Relaxed structures: Pnma PtSi(100) on Fm-3m Th(111)

2 cells of PtSi(100) on 4 of Th(111), with [011] along [10-1]; the film is strained by +3.7% and −1.5% in the plane and −0.8% along its normal. The learned potential PET-MAD placed the film on the substrate, for up to three pairs of terminations. DFT then relaxed up to 6 Å on each side of the interface, with the rest of the substrate held and the rest of the film rigid, and the same atoms of each slab alone.

The interface (20 Pt, 20 Si and 16 Th atoms), relaxed in r2SCAN+rVV10:
56
Lattice="7.102 0 0 -3.551 6.1505 0 0 0 38.4" pbc="T T F"
Th 0 0.036 7.606
Th 3.551 0.036 7.606
Th -1.775 3.111 7.606
Th 1.776 3.111 7.606
Th 1.775 1.033 10.358
Th 5.326 1.033 10.358
Th 0 4.108 10.358
Th 3.551 4.108 10.358
Th 0.043 2.064 13.241
Th 3.597 2.067 13.205
Th -1.733 5.14 13.241
Th 1.82 5.141 13.205
Th 3.676 0.06 16.134
Th 1.901 3.135 16.134
Th -1.752 3.067 16.218
Th -3.527 6.142 16.217
Si 1.881 1.076 18.217
Si 0.106 4.151 18.217
Pt -0.256 1.894 18.899
Pt 3.886 2.23 18.909
Pt -2.032 4.968 18.899
Pt 2.111 5.306 18.909
Si 3.645 0.041 19.94
Si 1.869 3.116 19.94
Si 0.055 0.016 20.668
Si -1.721 3.091 20.669
Pt 3.375 1.939 21.748
Pt 0.398 2.259 21.695
Pt 1.599 5.014 21.748
Pt -1.378 5.334 21.695
Si 5.457 1.092 22.712
Si 3.682 4.167 22.712
Si 1.895 1.081 23.477
Si 0.12 4.156 23.477
Pt -0.209 1.928 24.457
Pt 3.92 2.262 24.512
Pt -1.985 5.003 24.457
Pt 2.144 5.337 24.512
Si 3.595 0.03 25.488
Si 1.819 3.105 25.488
Si 0.005 0.006 26.312
Si -1.77 3.081 26.312
Pt 0.331 2.248 27.185
Pt -1.445 5.323 27.185
Pt 3.313 1.916 27.269
Pt 1.538 4.991 27.269
Si 5.416 1.077 28.38
Si 3.64 4.153 28.38
Si 1.906 1.093 29.12
Si 0.131 4.168 29.12
Pt -0.103 1.982 29.981
Pt -1.878 5.057 29.981
Pt 3.886 2.239 30.094
Pt 2.111 5.314 30.094
Si 3.601 0.026 30.934
Si 1.826 3.101 30.934

The strained slab of Pnma PtSi(100) alone (20 Pt and 20 Si atoms), relaxed in r2SCAN+rVV10:
40
Lattice="7.102 0 0 -3.551 6.1505 0 0 0 26.88" pbc="T T F"
Si 2.108 1.188 6.999
Si 0.34 4.268 6.994
Pt 0.045 2.054 7.85
Pt -1.726 5.121 7.849
Pt 4.007 2.285 8.005
Pt 2.236 5.363 8.002
Si 3.785 0.105 8.853
Si 2.008 3.184 8.853
Si 0.282 0.134 9.583
Si -1.494 3.209 9.587
Pt 0.623 2.374 10.689
Pt -1.152 5.449 10.689
Pt 3.576 2.034 10.792
Pt 1.801 5.109 10.791
Si 5.681 1.2 11.653
Si 3.906 4.275 11.653
Si 2.084 1.174 12.472
Si 0.308 4.249 12.472
Pt -0.021 2.021 13.451
Pt 4.108 2.355 13.506
Pt -1.796 5.096 13.451
Pt 2.333 5.43 13.506
Si 3.783 0.123 14.482
Si 2.008 3.198 14.482
Si 0.194 0.099 15.307
Si -1.582 3.174 15.307
Pt 0.519 2.34 16.18
Pt -1.257 5.415 16.18
Pt 3.502 2.009 16.263
Pt 1.726 5.084 16.263
Si 5.604 1.17 17.375
Si 3.829 4.245 17.375
Si 2.095 1.186 18.115
Si 0.319 4.261 18.115
Pt 0.086 2.075 18.976
Pt -1.69 5.15 18.976
Pt 4.075 2.332 19.089
Pt 2.299 5.407 19.089
Si 3.789 0.119 19.928
Si 2.014 3.194 19.928
